Relaxed crystal structures

CsRbPd2Cl6 (Fm-3m), relaxed in r2SCAN:
{"group": "Fm-3m", "cell": {"a": 9.957}, "sites": [["Cs", "4a", 0, 0, 0], ["Rb", "4b", 0.5, 0.5, 0.5], ["Pd", "8c", 0.25, 0.25, 0.25], ["Cl", "24d", 0, 0.25, 0.25]]}

Cs2CdPdBr6 (Fm-3m), relaxed in r2SCAN:
{"group": "Fm-3m", "cell": {"a": 10.869}, "sites": [["Cs", "8c", 0.25, 0.25, 0.25], ["Pd", "4a", 0, 0, 0], ["Cd", "4b", 0.5, 0.5, 0.5], ["Br", "24e", 0.2445, 0, 0]]}

Cs2ZnPdCl6 (Fm-3m), relaxed in r2SCAN:
{"group": "Fm-3m", "cell": {"a": 10.09}, "sites": [["Cs", "8c", 0.25, 0.25, 0.25], ["Pd", "4a", 0, 0, 0], ["Zn", "4b", 0.5, 0.5, 0.5], ["Cl", "24e", 0.2529, 0, 0]]}

CsRbNb2Cl6 (Fm-3m), relaxed in r2SCAN:
{"group": "Fm-3m", "cell": {"a": 10.279}, "sites": [["Cs", "4a", 0, 0, 0], ["Rb", "4b", 0.5, 0.5, 0.5], ["Nb", "8c", 0.25, 0.25, 0.25], ["Cl", "24d", 0, 0.25, 0.25]]}

Cs2IrCl6 (I4/mmm), relaxed in r2SCAN:
{"group": "I4/mmm", "cell": {"a": 7.183, "c": 10.665}, "sites": [["Cs", "4d", 0, 0.5, 0.25], ["Ir", "2a", 0, 0, 0], ["Cl", "4e", 0, 0, 0.2221], ["Cl", "8h", 0.2287, 0.2287, 0]]}

Cs2MgPdBr6 (Fm-3m), relaxed in r2SCAN:
{"group": "Fm-3m", "cell": {"a": 10.754}, "sites": [["Cs", "8c", 0.25, 0.25, 0.25], ["Pd", "4a", 0, 0, 0], ["Mg", "4b", 0.5, 0.5, 0.5], ["Br", "24e", 0.2491, 0, 0]]}
